Relaxed structures: amorphous SiO2/HfO2 with an oxide layer of 75% Nb and 25% Ti

Each slab has the added oxide between SiO2 below and HfO2 above. Learned potentials melted, quenched and relaxed it. DFT then relaxed only its middle, for up to 12 steps.

A slab (Hf24Nb6O115Si24Ti2), relaxed in r2SCAN:
171
Lattice="10.5 0 0 0 10.5 0 0 0 30" pbc="T T F"
O 3.003 5.303 5.421
O 2.218 7.992 5.454
O 0.328 6.162 5.654
O 0.389 10.054 5.691
O 3.007 0.001 5.984
O 3.948 2.685 5.975
Si 1.937 6.441 5.959
O 8.006 0.011 6.112
O 5.602 4.932 6.201
O 9.13 8.247 6.18
Si 1.809 9.397 6.216
Si 4.059 4.326 6.267
O 8.254 5.712 6.419
Si 9.542 6.713 6.532
Si 9.46 9.825 6.475
Si 3.913 1.186 6.693
O 5.473 0.71 6.849
Si 6.841 5.403 7.198
Si 6.946 0.243 7.355
O 2.064 6.485 7.584
O 3.537 4.511 7.748
O 1.465 8.93 7.779
O 6.519 6.773 8.022
O 9.767 10.467 7.965
O 3.166 1.264 8.139
O 10.076 6.903 8.059
O 6.835 9.361 8.225
O 7.665 1.368 8.307
O 7.048 4.171 8.254
Si 1.074 7.456 8.419
Si 9.141 1.09 8.981
Si 6.793 7.977 9.081
O 10.055 2.446 9.217
Si 3.062 4.58 9.255
O 1.476 4.275 9.471
Si 3.335 1.757 9.69
O 3.844 3.29 9.82
Si 6.934 4.205 9.906
O 3.506 5.952 9.967
O 1.162 7.647 9.993
O 8.089 7.674 10.003
O 5.465 7.868 10.029
Si 0.744 2.982 10.16
O 1.837 1.781 10.339
O 6.507 2.743 10.427
O 8.432 4.49 10.405
O 9.423 0.384 10.49
O 4.487 0.989 10.538
O 5.955 5.353 10.553
Si 4.832 6.53 10.719
Si 5.504 1.958 11.423
Si 0.514 7.328 11.416
O 10.097 6.046 11.451
O 0.064 3.45 11.555
Si 8.162 8.051 11.57
Si 9.386 4.577 11.702
O 9.827 8.586 11.739
O 7.258 9.346 11.74
Si 9.96 10.371 11.94
O 4.331 6.981 12.196
O 4.636 2.98 12.294
O 0.949 0.03 12.509
O 6.383 1.113 12.464
O 1.667 7.366 12.476
O 7.824 7.013 12.711
O 3.295 9.369 12.818
O 8.512 4.476 13.04
Si 3.168 7.751 13.049
Si 7.266 10.396 12.997
O 8.878 0.269 13.06
Si 2.293 10.467 13.524
O 2.86 1.482 13.799
O 2.998 4.713 13.885
Nb 4.014 3.171 14.102
O 10.493 5.559 14.102
Nb 8.414 6.045 14.287
O 6.777 9.723 14.336
O 2.996 7.28 14.567
O 5.705 3.159 14.875
Nb 1.543 5.603 15.031
O 2.056 9.953 15.04
O 9.206 7.497 15.11
O 7.012 5.866 15.424
O 4.717 0.461 15.603
O 3.217 3.054 15.878
O 1.028 6.975 16.15
Hf 2.866 1.072 16.25
O 0.962 4.282 16.227
Nb 6.052 9.805 16.178
O 4.869 8.208 16.298
O 8.781 3.392 16.463
O 7.29 0.856 16.637
Hf 6.866 2.855 16.608
Hf 2.655 8.192 16.59
O 3.662 5.828 16.72
O 7.607 8.678 16.763
Ti 5.479 6.312 16.852
O 0.965 1.553 17.021
Nb 9.437 8.191 16.967
O 0.544 9.244 17.02
O 5.664 4.402 17.305
Nb 10.427 3.228 17.471
O 2.957 10.006 17.565
Hf 3.633 3.977 17.749
O 3.931 1.901 17.904
O 5.659 10.197 18.21
O 9.421 7.033 18.356
O 2.471 7.499 18.384
O 5.828 6.896 18.452
O 9.148 9.6 18.548
Hf 0.501 0.097 18.553
O 6.659 2.337 18.576
O 1.814 3.573 18.627
O 9.472 1.62 18.677
Hf 7.521 0.373 18.874
O 9.844 4.166 18.921
Ti 3.993 0.223 19.101
O 2.187 0.786 19.517
O 4.161 3.948 19.742
O 0.65 9.209 20.054
O 4.046 9.226 20.12
O 7.301 9.295 20.138
Hf 9.317 7.975 20.23
Hf 2.43 2.594 20.282
Hf 5.922 3.091 20.323
Hf 2.284 7.83 20.276
Hf 5.833 7.853 20.262
Hf 9.125 2.924 20.358
O 7.53 4.109 20.588
O 4.29 1.517 20.671
O 7.605 1.474 20.706
O 0.516 2.109 20.821
O 0.527 6.801 20.77
O 4.067 6.803 20.806
O 7.616 6.896 20.774
O 2.334 2.757 22.424
O 5.831 2.757 22.421
O 9.332 2.759 22.422
O 2.334 8.005 22.408
O 5.838 8.008 22.407
O 9.341 8.005 22.405
O 2.336 0.23 22.612
O 5.834 0.231 22.616
O 9.337 0.231 22.609
O 2.338 5.475 22.607
O 5.836 5.478 22.6
O 9.336 5.477 22.605
Hf 0.586 1.346 22.904
Hf 4.085 1.347 22.908
Hf 7.586 1.347 22.905
Hf 0.588 6.592 22.888
Hf 4.086 6.594 22.887
Hf 7.586 6.595 22.886
Hf 2.336 4.01 24.006
Hf 5.835 4.013 24.001
Hf 9.334 4.011 24.003
Hf 2.335 9.253 23.996
Hf 5.837 9.255 23.997
Hf 9.338 9.254 23.993
O 0.582 2.712 24.378
O 4.087 2.715 24.381
O 7.584 2.717 24.377
O 0.586 5.155 24.421
O 4.087 5.159 24.422
O 7.583 5.161 24.42
O 0.586 7.956 24.364
O 4.089 7.962 24.359
O 7.589 7.962 24.359
O 0.586 10.399 24.425
O 4.082 10.402 24.431
O 7.589 10.403 24.426

A slab (Hf24Nb6O115Si24Ti2), relaxed in r2SCAN:
171
Lattice="10.5 0 0 0 10.5 0 0 0 29" pbc="T T F"
O 5.545 3.432 5.021
O 0.218 3.483 5.016
O 7.656 1.917 5.09
O 2.867 2.865 5.054
O 0.972 0.906 5.153
O 0.403 8.743 5.21
O 8.999 10.304 5.209
O 10.279 6.094 5.327
O 8.203 4.44 5.425
Si 1.363 2.436 5.543
Si 7.058 3.302 5.638
O 2.228 7.192 5.739
Si 0.024 10.211 5.731
Si 9.795 4.607 5.777
Si 4.264 2.882 5.9
Si 0.621 7.326 5.95
Si 7.805 0.562 5.954
O 6.435 10.212 5.95
O 4.045 9.175 6.2
O 4.459 1.349 6.429
Si 3.308 7.849 6.748
Si 5.028 10.358 6.733
O 4.31 6.599 7.038
O 1.403 2.57 7.164
O 6.815 3.069 7.209
O 4.238 3.925 7.158
O 10.083 4.404 7.388
O 0.079 10.281 7.368
O 8.265 0.832 7.499
O 0.199 7.421 7.534
O 2.075 5.135 7.569
Si 3.682 5.298 7.791
Si 1.043 3.939 7.964
O 2.537 8.238 8.137
O 5.268 10.115 8.312
Si 9.358 0.05 8.421
Si 6.48 3.223 8.743
Si 1.138 7.767 8.812
O 8.658 9.138 8.829
O 6.526 4.803 9.091
O 5.083 2.542 9.228
O 3.917 5.604 9.371
O 1.211 3.574 9.504
O 9.845 0.886 9.726
O 7.613 2.509 9.657
O 1.229 6.474 9.805
O 7.792 6.86 9.939
O 0.669 8.918 9.87
Si 5.193 9.656 9.86
O 4.464 8.217 9.971
Si 7.975 8.461 10.133
Si 6.977 5.559 10.454
Si 4.328 6.701 10.518
O 6.669 9.353 10.454
O 4.5 0.392 10.674
Si 4.673 2.019 10.713
Si 1.748 3.363 11.009
O 3.272 2.771 11.113
O 5.673 6.145 11.214
Si 10.078 1.205 11.309
Si 7.505 2.787 11.255
O 7.692 4.425 11.405
Si 1.614 6.355 11.393
O 8.973 8.572 11.382
Si 0.057 8.831 11.392
O 0.724 2.293 11.643
O 3.161 6.752 11.624
O 5.961 2.391 11.683
O 1.509 4.78 11.787
O 8.694 1.881 11.909
O 0.135 10.335 12.024
O 0.75 7.545 12.136
O 9.626 5.015 13.685
O 7.664 7.497 13.838
O 4.629 8.405 13.954
O 2.236 6.319 14.47
O 0.642 1.657 14.555
O 1.768 9.297 14.625
Hf 10.113 3.413 14.767
Nb 8.627 6.234 14.755
O 8.338 2.494 14.934
O 6.966 5.212 14.885
Nb 3.096 7.886 14.871
O 6.668 10.055 14.961
Hf 6.272 8.112 15.26
O 5.739 2.535 15.354
Nb 0.77 0.126 15.564
Ti 7.222 3.648 15.764
O 1.15 4.2 15.758
O 10.277 6.927 15.769
Nb 5.997 0.852 16.049
O 4.654 7.098 15.995
O 9.034 4.509 16.24
Ti 1.367 5.902 16.188
O 9.555 10.432 16.223
O 4.281 0.243 16.434
O 7.868 7.331 16.367
O 2.388 7.601 16.714
O 1.775 0.5 17.04
O 7.155 0.885 17.536
O 5.735 8.755 17.581
O 7.162 3.543 17.667
Hf 9.399 7.449 17.729
O 2.594 5.296 17.758
O 0.131 5.731 17.923
Hf 4.14 7.472 17.95
O 0.196 9.065 18.02
O 4.826 2.303 18.055
O 2.425 2.551 18.066
Nb 3.485 0.772 18.163
O 9.89 2.221 18.163
O 5.036 5.526 18.185
Hf 9.174 0.183 18.284
Hf 9.089 4.165 18.335
O 3.308 9.352 18.467
Nb 3.761 3.977 18.563
O 8.215 6.065 18.726
O 8.238 8.877 18.654
Hf 6.595 2.177 19.359
Hf 6.449 9.347 19.399
Hf 0.996 2.187 19.5
Hf 1.511 9.091 19.529
Hf 6.521 5.506 19.558
Hf 1.363 5.78 19.551
O 2.651 7.308 19.563
O 5.147 0.463 19.738
O 2.38 0.633 19.758
O 7.763 0.588 19.82
O 10.463 0.384 19.916
O 7.798 3.806 19.935
O 0.031 4.02 19.921
O 5.551 7.465 19.877
O 5.223 3.85 19.984
O 2.641 4.085 20.028
O 0.077 7.407 19.964
O 1.12 2.194 21.611
O 6.369 2.193 21.609
O 1.121 5.695 21.612
O 6.371 5.695 21.611
O 1.121 9.193 21.611
O 6.371 9.193 21.612
O 3.842 2.192 21.805
O 9.092 2.191 21.805
O 3.842 5.69 21.806
O 9.093 5.691 21.807
O 3.843 9.189 21.807
O 9.092 9.191 21.806
Hf 4.955 0.441 22.094
Hf 10.206 0.441 22.093
Hf 4.956 3.94 22.094
Hf 10.207 3.94 22.095
Hf 4.957 7.441 22.096
Hf 10.207 7.442 22.095
Hf 2.37 2.189 23.195
Hf 7.619 2.189 23.195
Hf 2.37 5.689 23.197
Hf 7.621 5.689 23.196
Hf 2.371 9.188 23.196
Hf 7.62 9.189 23.195
O 1.075 0.443 23.568
O 3.516 0.439 23.617
O 6.324 0.444 23.567
O 8.766 0.439 23.617
O 1.074 3.943 23.569
O 3.516 3.939 23.62
O 6.325 3.943 23.567
O 8.766 3.939 23.619
O 1.074 7.445 23.571
O 3.515 7.437 23.619
O 6.324 7.443 23.57
O 8.765 7.439 23.618

A slab (Hf24Nb6O115Si24Ti2), relaxed in r2SCAN:
171
Lattice="10.5 0 0 0 10.5 0 0 0 30" pbc="T T F"
O 2.196 9.582 5.401
O 3.457 1.497 5.54
O 4.907 9.695 5.559
O 2.229 6.995 5.686
O 3.56 4.339 5.783
O 10.252 8.343 5.916
Si 3.481 10.419 5.971
Si 1.383 8.343 6.12
O 7.583 8.795 6.171
Si 2.72 5.62 6.449
Si 3.714 2.834 6.47
Si 6.082 9.27 6.636
O 10.402 2.577 6.681
O 9.355 0.16 6.756
O 1.267 4.969 6.77
Si 9.071 9.065 6.827
O 5.261 2.635 6.99
Si 0.986 3.529 7.444
O 6.335 0.138 7.451
Si 9.438 1.567 7.537
O 5.471 8.047 7.499
O 2.467 2.821 7.567
O 3.37 10.364 7.611
O 7.912 2.169 7.689
O 3.667 6.087 7.696
O 1.453 8.596 7.725
Si 6.341 1.71 7.806
O 9.073 8.654 8.415
Si 4.519 7.212 8.508
Si 2.511 9.425 8.629
O 0.241 3.894 8.818
O 10.253 1.353 8.93
O 9.43 6.233 9.156
O 3.45 8.221 9.219
O 6.012 1.805 9.365
O 5.443 6.509 9.612
Si 9.11 7.704 9.713
O 1.754 10.321 9.746
Si 9.935 4.839 9.806
Si 0.791 1.081 10.169
O 7.628 7.93 10.284
O 1.652 2.401 10.558
O 8.683 4.12 10.555
Si 6.374 7.085 10.811
Si 5.657 1.985 10.902
O 0.542 5.306 10.86
O 4.088 2.163 11.004
O 10.179 7.83 10.981
O 6.333 3.32 11.495
O 0.099 0.793 11.623
O 6.941 5.835 11.622
Si 2.754 2.642 11.736
Si 7.534 4.347 11.701
O 5.513 8.073 11.727
O 6.083 0.696 11.796
Si 0.369 6.592 11.812
O 2.897 4.221 12.104
O 1.883 6.806 12.313
O 8.376 1.628 12.405
Si 9.936 1.728 12.793
O 10.445 3.293 12.886
Si 2.793 5.605 12.938
Si 7.139 0.794 13.026
O 2.534 1.626 13.015
O 3.492 9.02 13.042
O 10.003 6.032 13.074
Si 4.695 7.911 13.101
O 8.112 4.26 13.215
O 4.205 6.349 13.182
Si 9.651 4.535 13.629
O 7.588 9.853 13.602
Nb 2.797 10.465 14.028
O 6.491 1.616 14.247
O 10.063 1.225 14.318
O 2.161 5.177 14.377
O 5.574 8.217 14.39
O 1.236 9.891 14.675
O 4.073 3.229 14.91
O 9.9 4.53 15.239
Nb 7.199 8.952 15.276
Ti 5.806 2.795 15.432
O 3.804 0.044 15.529
O 6.75 4.371 15.713
O 7.505 7.087 15.673
Nb 2.997 4.404 15.895
Nb 10.285 0.293 15.963
O 9.046 9.408 15.965
O 6.179 9.811 16.452
O 4.439 5.288 16.604
Nb 6.335 5.96 16.622
O 2.779 8.372 16.83
O 1.931 3.221 16.883
O 9.312 1.518 16.968
O 5.632 2.101 16.988
Nb 10.426 5.13 16.967
O 1.706 5.868 16.967
Ti 4.244 9.321 17.088
O 1.229 0.435 17.208
O 9.464 6.618 17.287
O 5.345 7.561 17.271
O 4.011 0.38 18.347
O 9.693 4.062 18.276
Hf 2.216 1.734 18.382
O 6.848 5.691 18.4
Hf 2.18 7.293 18.496
O 7.34 0.617 18.803
O 0.459 8.517 18.849
Hf 8.971 1.98 18.883
O 7.272 3.13 18.911
Hf 5.654 1.842 19.001
O 3.839 2.966 18.976
O 3.924 8.513 18.975
O 7.466 8.195 19.117
O 0.565 2.405 19.285
O 0.723 5.988 19.343
O 3.607 6.038 19.289
Hf 5.53 7.186 19.342
Hf 9.332 7.251 19.262
O 9.344 0.413 20.2
O 2.128 0.508 20.16
Hf 0.241 4.249 20.303
Hf 7.431 9.827 20.337
Hf 3.958 4.401 20.417
Hf 7.325 4.497 20.384
O 8.947 5.7 20.425
Hf 0.514 9.779 20.449
Hf 3.841 9.896 20.42
O 5.565 0.461 20.545
O 5.7 5.69 20.689
O 5.623 3.164 20.849
O 9.036 3.169 20.852
O 2.119 3.732 20.919
O 2.168 8.497 20.89
O 5.619 8.499 20.891
O 9.254 8.503 20.904
O 0.383 4.424 22.538
O 3.882 4.423 22.539
O 7.385 4.425 22.538
O 0.383 9.672 22.52
O 3.88 9.671 22.519
O 7.382 9.672 22.521
O 0.385 1.901 22.729
O 3.887 1.899 22.728
O 7.386 1.901 22.73
O 0.383 7.146 22.721
O 3.885 7.146 22.722
O 7.384 7.146 22.721
Hf 2.136 3.015 23.024
Hf 5.635 3.015 23.025
Hf 9.135 3.017 23.024
Hf 2.134 8.264 23.004
Hf 5.635 8.263 23.004
Hf 9.135 8.262 23.004
Hf 0.385 0.426 24.107
Hf 3.885 0.425 24.107
Hf 7.386 0.426 24.108
Hf 0.384 5.682 24.117
Hf 3.884 5.683 24.118
Hf 7.384 5.683 24.119
O 2.136 1.576 24.544
O 5.637 1.575 24.546
O 9.135 1.575 24.546
O 2.132 4.391 24.493
O 5.634 4.391 24.492
O 9.133 4.391 24.493
O 2.133 6.832 24.537
O 5.634 6.833 24.539
O 9.134 6.832 24.539
O 2.135 9.638 24.472
O 5.633 9.637 24.471
O 9.137 9.636 24.472

A slab (Hf24Nb6O115Si24Ti2), relaxed in r2SCAN:
171
Lattice="10.5 0 0 0 10.5 0 0 0 30" pbc="T T F"
O 2.8 1.732 5.385
O 3.78 4.45 5.478
O 2.109 9.531 5.617
O 5.702 6.305 5.733
O 2.849 6.98 5.81
Si 4.111 5.93 6.128
Si 3.501 2.99 6.167
O 8.087 7.658 6.203
Si 2.239 0.499 6.315
O 0.204 7.961 6.515
Si 1.842 8.138 6.459
O 8.111 5.045 6.606
Si 7.133 6.383 6.605
O 0.777 1.049 6.742
O 4.866 2.257 6.657
O 9.102 10.183 6.72
O 8.94 2.442 7.03
Si 9.228 8.556 6.973
Si 9.775 1.052 7.329
O 2.535 3.349 7.432
O 3.264 0.193 7.596
Si 8.142 3.76 7.631
O 4.159 5.885 7.752
O 6.579 3.515 7.909
O 2.259 8.384 8.027
Si 5.511 2.351 8.131
O 6.653 6.576 8.147
O 4.837 8.443 8.161
Si 3.508 9.333 8.491
Si 5.133 6.892 8.596
O 8.918 8.432 8.563
O 6.283 1.079 8.777
O 9.939 0.973 8.949
Si 2.794 3.078 9.001
O 8.663 4.085 9.142
O 4.367 2.756 9.2
O 1.933 1.817 9.471
O 2.27 4.375 9.831
O 3.69 9.735 10.049
Si 0.474 1.501 10.07
O 5.013 6.429 10.13
Si 8.626 8.652 10.143
Si 6.955 0.918 10.246
O 7.842 10.1 10.307
Si 8.804 3.442 10.619
O 7.711 2.228 10.732
O 10.3 2.796 10.731
O 10.094 8.573 10.854
O 7.708 7.657 11.018
O 0.754 0.334 11.086
O 5.572 0.868 11.214
Si 2.09 4.686 11.433
Si 4.595 9.985 11.38
O 5.145 4.039 11.644
Si 4.803 5.69 11.561
O 8.588 4.468 11.805
O 3.217 5.761 11.851
Si 0.195 9.599 11.938
O 2.633 3.212 12.05
O 0.704 5.223 12.001
O 5.436 8.826 11.964
Nb 4.318 2.482 12.299
O 3.582 0.307 12.402
O 5.66 6.341 12.726
Ti 6.937 7.695 12.699
O 1.511 9.129 12.787
O 9.528 10.051 12.931
Nb 9.771 4.919 13.343
Si 2.354 10.354 13.447
O 1.518 1.187 13.492
O 8.148 6.464 13.552
O 0.083 3.281 13.678
O 4.415 2.484 14.034
O 7.306 9.028 14.029
O 7.365 1.45 14.338
Nb 8.535 0.016 14.519
Si 0.719 2.095 14.575
O 8.353 4.071 14.644
O 3.66 7.597 14.741
O 10.35 5.932 14.823
O 2.937 10.076 14.885
O 10.046 1.13 15.135
O 4.062 4.875 15.2
Ti 7.625 5.715 15.261
Si 4.49 6.388 15.404
O 6.063 6.924 15.377
O 1.795 2.727 15.575
Nb 7.172 2.765 15.845
O 6.53 4.503 16.133
Hf 3.673 2.997 16.154
Nb 3.213 8.774 16.233
O 8.412 9.785 16.225
O 5.516 2.042 16.433
O 8.416 6.743 16.523
O 1.45 8.175 16.477
Hf 6.846 8.582 16.576
O 5.027 9.39 16.658
Hf 0.152 6.637 16.765
O 4.054 6.803 16.978
O 1.736 5.569 17.113
O 8.249 2.217 17.172
O 3.239 1.323 17.346
Si 3.139 5.742 17.843
O 3.671 4.171 17.88
O 9.85 5.162 18.302
O 9.886 7.685 18.32
O 6.981 7.805 18.34
O 3.132 9.457 18.431
O 6.866 10.412 18.357
Hf 4.958 0.802 18.532
O 10.421 10.26 18.473
O 7.015 5.176 18.575
Hf 1.745 0.801 18.8
Hf 8.84 0.998 18.779
O 0.275 2.224 18.878
Nb 8.382 6.418 18.923
O 5.662 2.491 19.171
O 3.222 6.247 19.331
O 3.078 1.958 19.759
Hf 10.209 3.886 19.878
O 8.493 2.596 19.955
Hf 6.804 3.839 20.019
Hf 3.384 3.885 20.035
Hf 10.332 8.819 20.024
Hf 6.675 8.974 20.055
Hf 3.229 8.259 20.154
O 5.151 7.792 20.34
O 1.524 4.519 20.427
O 1.345 7.651 20.358
O 8.456 7.694 20.373
O 8.573 10.296 20.428
O 5.117 10.404 20.35
O 8.592 5.111 20.518
O 1.522 10.249 20.501
O 5.084 4.765 20.596
O 3.297 3.826 22.152
O 6.797 3.825 22.154
O 10.296 3.827 22.155
O 3.297 9.075 22.152
O 6.796 9.076 22.153
O 10.296 9.077 22.152
O 3.297 1.102 22.348
O 6.798 1.103 22.35
O 10.297 1.104 22.349
O 6.798 6.352 22.349
O 10.298 6.355 22.346
O 3.297 6.353 22.35
Hf 1.546 5.241 22.637
Hf 5.047 5.241 22.637
Hf 8.548 5.24 22.637
Hf 1.546 10.491 22.634
Hf 5.047 10.49 22.637
Hf 8.546 10.491 22.637
Hf 3.297 2.576 23.736
Hf 6.797 2.578 23.738
Hf 10.297 2.576 23.738
Hf 3.298 7.826 23.737
Hf 6.799 7.825 23.737
Hf 10.298 7.825 23.735
O 1.55 3.871 24.11
O 5.043 3.871 24.11
O 8.544 3.872 24.112
O 1.545 9.121 24.108
O 5.047 9.12 24.11
O 8.546 9.121 24.11
O 1.546 1.43 24.16
O 5.047 1.43 24.161
O 8.548 1.432 24.162
O 1.546 6.68 24.162
O 5.048 6.68 24.162
O 8.55 6.68 24.162

A slab (Hf24Nb6O115Si24Ti2), relaxed in r2SCAN:
171
Lattice="10.5 0 0 0 10.5 0 0 0 30" pbc="T T F"
O 2.996 5.014 5.263
O 5.246 6.572 5.604
O 5.366 3.873 5.664
Si 4.455 5.193 5.966
O 0.257 4.085 6.227
O 7.318 8.254 6.198
Si 1.819 4.564 6.33
O 7.016 1.911 6.403
O 10.146 8.079 6.552
Si 5.887 7.631 6.689
O 3.101 0.407 6.784
Si 5.922 2.995 6.924
O 2.465 3.141 6.852
O 4.772 8.794 6.941
O 1.563 6.036 6.994
Si 8.675 8.676 7.036
O 8.685 10.321 7.085
Si 8.118 1.306 7.437
Si 0.922 7.451 7.433
O 2.119 8.527 7.37
Si 3.167 1.871 7.532
O 9.255 2.443 7.548
Si 3.418 9.474 7.517
O 4.248 5.209 7.624
O 4.739 2.2 7.68
Si 10.026 3.853 7.681
O 6.521 4.073 8.015
O 9.201 5.213 8.081
O 6.17 6.789 8.062
Si 5.619 5.339 8.534
O 8.483 7.932 8.462
O 0.644 3.569 8.835
O 7.323 1.287 8.851
O 0.328 7.123 8.927
O 2.486 1.594 8.988
Si 9.276 6.598 8.98
O 3.622 9.763 9.12
Si 3.423 0.635 9.949
O 4.891 1.271 10.108
O 5.292 5.195 10.089
Si 6.474 1.007 10.19
O 2.81 4.322 10.246
Si 1.246 3.861 10.343
O 8.722 6.138 10.412
O 6.634 9.984 10.686
Si 4.154 4.606 11.09
O 1.07 2.511 11.184
O 2.705 0.47 11.382
O 7.006 1.962 11.389
O 0.59 4.973 11.372
O 0.079 0.175 11.599
O 9.834 8.156 11.637
O 7.264 7.782 11.746
Si 8.68 7.015 11.764
Si 1.329 1.135 11.941
O 4.662 3.275 11.855
Si 6.934 9.311 12.121
O 4.03 5.732 12.264
Si 9.814 9.554 12.457
O 8.278 9.974 12.755
Nb 6.285 2.911 12.859
O 7.565 4.144 12.86
O 9.008 6.145 13.105
Ti 0.386 5.145 13.187
O 5.695 9.468 13.171
O 1.373 1.415 13.54
Si 4.889 5.834 13.63
O 6.399 6.489 13.562
O 0.113 9.328 13.832
O 9.896 3.795 13.922
O 2.863 8.986 13.895
O 1.777 4.096 13.991
O 5.416 4.365 14.187
O 0.99 6.672 14.162
O 6.895 1.771 14.276
Nb 7.539 5.354 14.545
O 4.136 6.88 14.591
Ti 4.611 9.165 14.591
Nb 0.783 2.736 14.798
Nb 1.397 8.345 14.788
O 9.544 1.521 15.245
O 4.069 0.197 15.44
Si 8.023 2.081 15.421
O 7.913 3.706 15.689
O 8.757 6.253 15.745
O 8.395 8.885 15.691
O 5.63 8.503 16.017
O 6.35 6.057 16.145
O 2.048 1.901 16.281
O 0.511 9.252 16.38
O 0.281 3.747 16.53
O 2.587 7.877 16.474
Si 3.459 1.085 16.638
Hf 4.386 6.748 16.641
Nb 7.416 7.752 16.736
O 7.588 1.243 16.775
O 4.611 2.294 16.848
O 3.651 4.921 16.818
Hf 9.224 10.208 17.102
Hf 9.395 5.045 17.377
Si 4.075 3.637 17.645
O 0.358 6.57 17.706
O 3.22 0.344 18.049
Nb 1.213 8.135 17.985
O 10.151 1.293 18.073
O 7.825 9.029 18.097
Hf 0.996 2.762 18.235
O 8.241 6.598 18.273
Hf 6.76 2.211 18.441
O 8.095 3.79 18.375
O 5.147 7.316 18.39
O 2.923 3.14 18.646
O 5.386 3.903 18.567
O 10.422 9.343 18.788
O 10.409 4.207 19.067
O 2.546 7.903 19.241
O 8.07 0.83 19.338
O 5.533 0.888 19.431
O 1.417 1.344 19.91
Hf 3.422 0.934 20.035
Hf 10.034 0.6 20.077
Hf 4.378 7.786 20.137
Hf 7.981 7.366 20.196
O 6.908 2.918 20.445
Hf 8.649 4.149 20.36
O 6.898 5.642 20.421
O 6.354 8.656 20.466
Hf 5.375 4.268 20.585
Hf 6.879 0.061 20.735
O 9.492 2.385 20.942
O 4.23 5.935 20.889
O 9.334 6.042 20.9
O 8.896 9.512 20.919
O 3.951 9.669 20.874
O 4.18 2.566 20.955
O 2.664 0.712 22.565
O 7.915 0.712 22.555
O 2.665 4.19 22.564
O 7.916 4.189 22.556
O 2.677 7.7 22.56
O 7.928 7.7 22.551
O 5.204 7.7 22.748
O 5.193 0.702 22.76
O 10.445 0.702 22.761
O 5.194 4.196 22.76
O 10.445 4.196 22.762
O 10.456 7.699 22.751
Hf 9.328 2.448 23.044
Hf 4.089 5.948 23.042
Hf 9.341 5.947 23.038
Hf 4.088 9.45 23.044
Hf 9.341 9.449 23.036
Hf 4.077 2.449 23.051
Hf 6.672 0.701 24.143
Hf 6.672 4.195 24.144
Hf 1.426 7.697 24.145
Hf 6.678 7.698 24.136
Hf 1.419 0.7 24.152
Hf 1.42 4.195 24.151
O 7.965 2.45 24.524
O 2.715 2.451 24.533
O 2.723 5.948 24.515
O 7.973 5.947 24.506
O 2.722 9.451 24.516
O 7.973 9.452 24.505
O 0.271 2.448 24.574
O 5.524 2.45 24.573
O 0.282 5.952 24.569
O 5.533 5.953 24.564
O 0.281 9.445 24.567
O 5.534 9.447 24.566
